Relaxed crystal structures

NiCoMoS4 (P-42m), relaxed in r2SCAN+rVV10:
{"group": "P-42m", "cell": {"a": 5.003, "c": 5.325}, "sites": [["Ni", "1a", 0, 0, 0], ["Co", "1d", 0.5, 0.5, 0], ["Mo", "1b", 0.5, 0.5, 0.5], ["S", "4n", 0.2505, 0.2505, 0.2416]]}

NiCoMoS4 (P4122), relaxed in r2SCAN+rVV10:
{"group": "P4_122", "cell": {"a": 6.777, "c": 9.397}, "sites": [["Mo", "4a", 0, 0.2087, 0], ["Co", "4b", 0.5, 0.2369, 0], ["Ni", "4c", 0.2805, 0.2805, 0.375], ["S", "8d", 0.0118, 0.2671, 0.2547], ["S", "8d", 0.5304, 0.256, 0.2374]]}

NiCoMoS4 (P3m1), relaxed in r2SCAN+rVV10:
{"group": "P3m1", "cell": {"a": 3.258, "c": 46.813}, "sites": [["S", "1b", "1/3", "2/3", 0], ["Mo", "1c", "2/3", "1/3", 0.0327], ["S", "1b", "1/3", "2/3", 0.0653], ["S", "1c", "2/3", "1/3", 0.1313], ["Mo", "1b", "1/3", "2/3", 0.164], ["S", "1c", "2/3", "1/3", 0.1966], ["S", "1b", "1/3", "2/3", 0.2626], ["Mo", "1c", "2/3", "1/3", 0.2953], ["S", "1b", "1/3", "2/3", 0.328], ["S", "1c", "2/3", "1/3", 0.3939], ["Mo", "1b", "1/3", "2/3", 0.4263], ["S", "1c", "2/3", "1/3", 0.4599], ["Ni", "1a", 0, 0, 0.5061], ["S", "1b", "1/3", "2/3", 0.5298], ["Ni", "1a", 0, 0, 0.5615], ["S", "1c", "2/3", "1/3", 0.5907], ["Ni", "1a", 0, 0, 0.6216], ["S", "1b", "1/3", "2/3", 0.6512], ["Ni", "1a", 0, 0, 0.6817], ["S", "1c", "2/3", "1/3", 0.712], ["Co", "1a", 0, 0, 0.7398], ["S", "1b", "1/3", "2/3", 0.7705], ["Co", "1a", 0, 0, 0.7974], ["S", "1c", "2/3", "1/3", 0.826], ["Co", "1a", 0, 0, 0.8544], ["S", "1b", "1/3", "2/3", 0.8817], ["Co", "1a", 0, 0, 0.9122], ["S", "1c", "2/3", "1/3", 0.9364]]}

NiCoS2 (P3m1), relaxed in r2SCAN+rVV10:
{"group": "P3m1", "cell": {"a": 3.595, "c": 5.798}, "sites": [["Ni", "1b", "1/3", "2/3", 0.135], ["Co", "1c", "2/3", "1/3", 0.8668], ["S", "1c", "2/3", "1/3", 0.2461], ["S", "1b", "1/3", "2/3", 0.7524]]}

NiCoMoS4 (P1), relaxed in r2SCAN+rVV10:
{"group": "P1", "cell": {"a": 5.569, "b": 5.589, "c": 37.053, "alpha": 90.2, "beta": 90.59, "gamma": 119.73}, "sites": [["Ni", "1a", 0, 0, 0], ["Ni", "1a", 0.0629, 0.9861, 0.9141], ["Ni", "1a", 0.1311, 0.1329, 0.8498], ["Ni", "1a", 0.3225, 0.7347, 0.9135], ["Ni", "1a", 0.3916, 0.6516, 0.8497], ["Ni", "1a", 0.4973, 0.8645, 0.9793], ["Ni", "1a", 0.653, 0.3884, 0.8505], ["Ni", "1a", 0.8122, 0.475, 0.914], ["Ni", "1a", 0.8779, 0.3333, 0.9745], ["Co", "1a", 0.0117, 0.056, 0.7795], ["Co", "1a", 0.0328, 0.0505, 0.7055], ["Co", "1a", 0.3211, 0.6848, 0.0635], ["Co", "1a", 0.3702, 0.7234, 0.7054], ["Co", "1a", 0.4064, 0.7497, 0.7808], ["Co", "1a", 0.646, 0.3258, 0.0636], ["Co", "1a", 0.6979, 0.3799, 0.7055], ["Co", "1a", 0.7406, 0.355, 0.7821], ["Co", "1a", 0.9273, 0.9899, 0.0675], ["Mo", "1a", 0.016, 0.7049, 0.5515], ["Mo", "1a", 0.3139, 0.3462, 0.2186], ["Mo", "1a", 0.3323, 0.0258, 0.3851], ["Mo", "1a", 0.3494, 0.3715, 0.5515], ["Mo", "1a", 0.6472, 0.0128, 0.2185], ["Mo", "1a", 0.6656, 0.6924, 0.3851], ["Mo", "1a", 0.6827, 0.0382, 0.5515], ["Mo", "1a", 0.9804, 0.6794, 0.2186], ["Mo", "1a", 0.999, 0.3591, 0.3851], ["S", "1a", 0.0038, 0.6958, 0.4266], ["S", "1a", 0.0112, 0.3682, 0.51], ["S", "1a", 0.02, 0.3745, 0.593], ["S", "1a", 0.0283, 0.7139, 0.674], ["S", "1a", 0.0418, 0.3919, 0.7411], ["S", "1a", 0.0593, 0.7271, 0.8662], ["S", "1a", 0.0744, 0.7485, 0.9593], ["S", "1a", 0.3044, 0.3329, 0.0944], ["S", "1a", 0.3085, 0.0094, 0.1771], ["S", "1a", 0.3179, 0.0158, 0.2601], ["S", "1a", 0.3283, 0.3561, 0.3435], ["S", "1a", 0.3371, 0.3624, 0.4266], ["S", "1a", 0.3445, 0.0349, 0.51], ["S", "1a", 0.3518, 0.009, 0.026], ["S", "1a", 0.3534, 0.0412, 0.593], ["S", "1a", 0.3635, 0.3829, 0.6737], ["S", "1a", 0.37, 0.0461, 0.7447], ["S", "1a", 0.3911, 0.3886, 0.8072], ["S", "1a", 0.3964, 0.3947, 0.8977], ["S", "1a", 0.6253, 0.0072, 0.0992], ["S", "1a", 0.6319, 0.6638, 0.0254], ["S", "1a", 0.6424, 0.6759, 0.177], ["S", "1a", 0.6512, 0.6825, 0.2601], ["S", "1a", 0.6616, 0.0227, 0.3435], ["S", "1a", 0.6705, 0.0291, 0.4266], ["S", "1a", 0.6778, 0.7015, 0.51], ["S", "1a", 0.6868, 0.7079, 0.593], ["S", "1a", 0.6974, 0.0493, 0.6739], ["S", "1a", 0.7112, 0.7215, 0.7423], ["S", "1a", 0.7229, 0.053, 0.8284], ["S", "1a", 0.7315, 0.0628, 0.9282], ["S", "1a", 0.974, 0.6699, 0.0952], ["S", "1a", 0.976, 0.3431, 0.177], ["S", "1a", 0.9845, 0.349, 0.2601], ["S", "1a", 0.9906, 0.3443, 0.0298], ["S", "1a", 0.9949, 0.6894, 0.3435]]}

NiCoMoS4 (Pm), relaxed in r2SCAN+rVV10:
{"group": "Pm", "cell": {"a": 5.629, "b": 3.235, "c": 12.379, "beta": 82.47}, "sites": [["Co", "1a", 0, 0, 0], ["Co", "1b", 0.4909, 0.5, 0.0106], ["S", "1a", 0.2974, 0, 0.1067], ["S", "1b", 0.7935, 0.5, 0.1158], ["S", "1a", 0.6961, 0, 0.8952], ["S", "1b", 0.1929, 0.5, 0.9034], ["Ni", "1a", 0.5924, 0, 0.2056], ["Ni", "1b", 0.8962, 0.5, 0.8055], ["S", "1a", 0.5311, 0, 0.3802], ["S", "1b", 0.0334, 0.5, 0.3806], ["S", "1a", 0.4609, 0, 0.6308], ["S", "1b", 0.9597, 0.5, 0.6316], ["Mo", "1a", 0.8297, 0, 0.5051], ["Mo", "1b", 0.329, 0.5, 0.5061]]}

NiCoMoS4 (P-4m2), relaxed in r2SCAN+rVV10:
{"group": "P-4m2", "cell": {"a": 6.73, "c": 9.537}, "sites": [["Mo", "4j", 0.2151, 0, 0.1057], ["Co", "4k", 0.7475, 0.5, 0.625], ["Ni", "2g", 0, 0.5, 0.2837], ["Ni", "1d", 0, 0, 0.5], ["Ni", "1b", 0.5, 0.5, 0], ["S", "4j", 0.2675, 0, 0.8628], ["S", "4k", 0.7228, 0.5, 0.3914], ["S", "4j", 0.2711, 0, 0.3675], ["S", "4k", 0.7607, 0.5, 0.8636]]}

NiCoMoS4 (Pmm2), relaxed in r2SCAN+rVV10:
{"group": "Pmm2", "cell": {"a": 6.788, "b": 6.745, "c": 9.608}, "sites": [["Mo", "2e", 0.2127, 0, 0.1057], ["Mo", "2g", 0, 0.2129, 0.8979], ["Ni", "2f", 0.7458, 0.5, 0.6247], ["Co", "2h", 0.5, 0.7463, 0.375], ["Ni", "1b", 0, 0.5, 0.2883], ["Ni", "1c", 0.5, 0, 0.7184], ["Co", "1a", 0, 0, 0.5001], ["Co", "1d", 0.5, 0.5, 0.0005], ["S", "2e", 0.2671, 0, 0.8658], ["S", "2g", 0, 0.2667, 0.1397], ["S", "2f", 0.7211, 0.5, 0.3892], ["S", "2h", 0.5, 0.7294, 0.6053], ["S", "2e", 0.2733, 0, 0.3653], ["S", "2g", 0, 0.2678, 0.6365], ["S", "2f", 0.7659, 0.5, 0.8672], ["S", "2h", 0.5, 0.7655, 0.1362]]}

NiCoMoS4 (I-42d), relaxed in r2SCAN+rVV10:
{"group": "I-42d", "cell": {"a": 9.556, "c": 18.945}, "sites": [["Mo", "16e", 0.8909, 0.8977, 0.9459], ["Co", "16e", 0.8789, 0.871, 0.4384], ["Ni", "8d", 0.286, 0.25, 0.125], ["Ni", "8c", 0, 0, 0.258], ["S", "16e", 0.1404, 0.1308, 0.0672], ["S", "16e", 0.1058, 0.1124, 0.5559], ["S", "16e", 0.1302, 0.872, 0.186], ["S", "16e", 0.1412, 0.1393, 0.3172]]}

NiCoMoS4 (I-42d), relaxed in r2SCAN+rVV10:
{"group": "I-42d", "cell": {"a": 9.652, "c": 19.246}, "sites": [["Mo", "16e", 0.8925, 0.8986, 0.9467], ["Ni", "16e", 0.8762, 0.8707, 0.4378], ["Co", "8d", 0.2873, 0.25, 0.125], ["Co", "8c", 0, 0, 0.2545], ["S", "16e", 0.1393, 0.1301, 0.0665], ["S", "16e", 0.1113, 0.1135, 0.5569], ["S", "16e", 0.1261, 0.8672, 0.1837], ["S", "16e", 0.135, 0.1395, 0.3168]]}

NiCoMoS4 (Pmmn), relaxed in r2SCAN+rVV10:
{"group": "Pmmn", "origin": 1, "cell": {"a": 6.76, "b": 13.593, "c": 9.417}, "sites": [["Mo", "4f", 0.2148, 0, 0.9769], ["Mo", "4e", 0, 0.1062, 0.7632], ["Co", "4d", 0.25, 0.25, 0.5], ["Co", "4e", 0, 0.3741, 0.7554], ["Ni", "2b", 0, 0.5, 0.4208], ["Ni", "4e", 0, 0.2578, 0.1422], ["Ni", "2a", 0, 0, 0.3712], ["S", "4f", 0.2665, 0, 0.7304], ["S", "4e", 0, 0.1335, 0.0085], ["S", "4f", 0.2742, 0, 0.2405], ["S", "4e", 0, 0.3825, 0.9967], ["S", "8g", 0.7266, 0.2501, 0.2605], ["S", "4e", 0, 0.1366, 0.4989], ["S", "4e", 0, 0.3572, 0.5176]]}

NiCoMoS4 (C2), relaxed in r2SCAN+rVV10:
{"group": "I2", "cell": {"a": 9.541, "b": 9.608, "c": 19.035, "beta": 89.73}, "sites": [["Mo", "4c", 0.641, 0.898, 0.5709], ["Mo", "4c", 0.8582, 0.0997, 0.5708], ["Mo", "4c", 0.647, 0.1076, 0.6784], ["Mo", "4c", 0.8524, 0.8914, 0.6782], ["Ni", "4c", 0.63, 0.8717, 0.0642], ["Co", "4c", 0.8723, 0.1291, 0.0643], ["Co", "4c", 0.6236, 0.1233, 0.1867], ["Co", "4c", 0.8785, 0.8802, 0.1873], ["Ni", "4c", 0.0346, 0.2508, 0.7485], ["Ni", "2a", 0, 0.7855, 0], ["Ni", "2b", 0.5, 0.2099, 0], ["Co", "4c", 0.7495, 0.0004, 0.8806], ["Ni", "4c", 0.7487, 0.0009, 0.3674], ["S", "4c", 0.8896, 0.1292, 0.6918], ["S", "4c", 0.609, 0.8696, 0.692], ["S", "4c", 0.8807, 0.8574, 0.5578], ["S", "4c", 0.6177, 0.1391, 0.558], ["S", "4c", 0.8576, 0.1137, 0.1818], ["S", "4c", 0.6455, 0.8905, 0.1827], ["S", "4c", 0.8668, 0.8967, 0.07], ["S", "4c", 0.6394, 0.1085, 0.0699], ["S", "4c", 0.8804, 0.8685, 0.8097], ["S", "4c", 0.618, 0.1311, 0.8098], ["S", "4c", 0.6221, 0.8688, 0.4396], ["S", "4c", 0.8789, 0.1269, 0.4394], ["S", "4c", 0.8882, 0.1393, 0.9441], ["S", "4c", 0.6133, 0.8591, 0.9431], ["S", "4c", 0.8882, 0.8598, 0.3083], ["S", "4c", 0.6123, 0.1433, 0.3072]]}

NiCoMoS4 (P3m1), relaxed in r2SCAN+rVV10:
{"group": "P3m1", "cell": {"a": 6.731, "c": 16.789}, "sites": [["Mo", "3d", 0.8607, 0.1393, 0.96], ["Mo", "3d", 0.1933, 0.8067, 0.3084], ["Co", "3d", 0.5001, 0.4999, 0.6298], ["Co", "1a", 0, 0, 0.1137], ["Co", "1b", "1/3", "2/3", 0.4552], ["Co", "1c", "2/3", "1/3", 0.7899], ["Ni", "1a", 0, 0, 0.7325], ["Ni", "1b", "1/3", "2/3", 0.0891], ["Ni", "1c", "2/3", "1/3", 0.4415], ["Ni", "1a", 0, 0, 0.5156], ["Ni", "1b", "1/3", "2/3", 0.8271], ["Ni", "1c", "2/3", "1/3", 0.1689], ["S", "1a", 0, 0, 0.8602], ["S", "1b", "1/3", "2/3", 0.2115], ["S", "1c", "2/3", "1/3", 0.5655], ["S", "3d", 0.1689, 0.8311, 0.0445], ["S", "3d", 0.505, 0.495, 0.3913], ["S", "3d", 0.8168, 0.1832, 0.7049], ["S", "1a", 0, 0, 0.3804], ["S", "1b", "1/3", "2/3", 0.6991], ["S", "1c", "2/3", "1/3", 0.0325], ["S", "3d", 0.1818, 0.8182, 0.5513], ["S", "3d", 0.511, 0.489, 0.8736], ["S", "3d", 0.8441, 0.1559, 0.2185]]}

NiCoMoS4 (R3m), relaxed in r2SCAN+rVV10:
{"group": "R3m", "cell": {"a": 6.735, "c": 33.086}, "sites": [["Mo", "3a", 0, 0, 0.0532], ["Mo", "9b", 0.858, 0.142, 0.9813], ["Co", "3a", 0, 0, 0.5612], ["Co", "9b", 0.8331, 0.1669, 0.48], ["Ni", "3a", 0, 0, 0.8673], ["Ni", "3a", 0, 0, 0.3843], ["Ni", "3a", 0, 0, 0.2464], ["Ni", "3a", 0, 0, 0.7542], ["S", "3a", 0, 0, 0.9311], ["S", "9b", 0.1766, 0.8234, 0.022], ["S", "3a", 0, 0, 0.447], ["S", "9b", 0.1519, 0.8481, 0.5183], ["S", "3a", 0, 0, 0.1811], ["S", "9b", 0.1767, 0.8233, 0.2707], ["S", "3a", 0, 0, 0.6862], ["S", "9b", 0.1801, 0.8199, 0.7732]]}

NiCoMoS4 (I-4), relaxed in r2SCAN+rVV10:
{"group": "I-4", "cell": {"a": 9.59, "c": 19.123}, "sites": [["Mo", "8g", 0.8923, 0.8987, 0.9465], ["Mo", "8g", 0.6079, 0.8985, 0.8033], ["Co", "8g", 0.8783, 0.8729, 0.4387], ["Ni", "8g", 0.6224, 0.8714, 0.3116], ["Ni", "8g", 0.2865, 0.2481, 0.126], ["Co", "4e", 0, 0, 0.2556], ["Co", "4f", 0, 0.5, 0.5053], ["S", "8g", 0.1408, 0.1307, 0.0665], ["S", "8g", 0.3597, 0.1304, 0.6831], ["S", "8g", 0.1059, 0.1118, 0.5557], ["S", "8g", 0.3925, 0.1142, 0.1929], ["S", "8g", 0.1285, 0.8683, 0.1844], ["S", "8g", 0.3685, 0.8688, 0.5655], ["S", "8g", 0.136, 0.1387, 0.3191], ["S", "8g", 0.3609, 0.139, 0.4323]]}
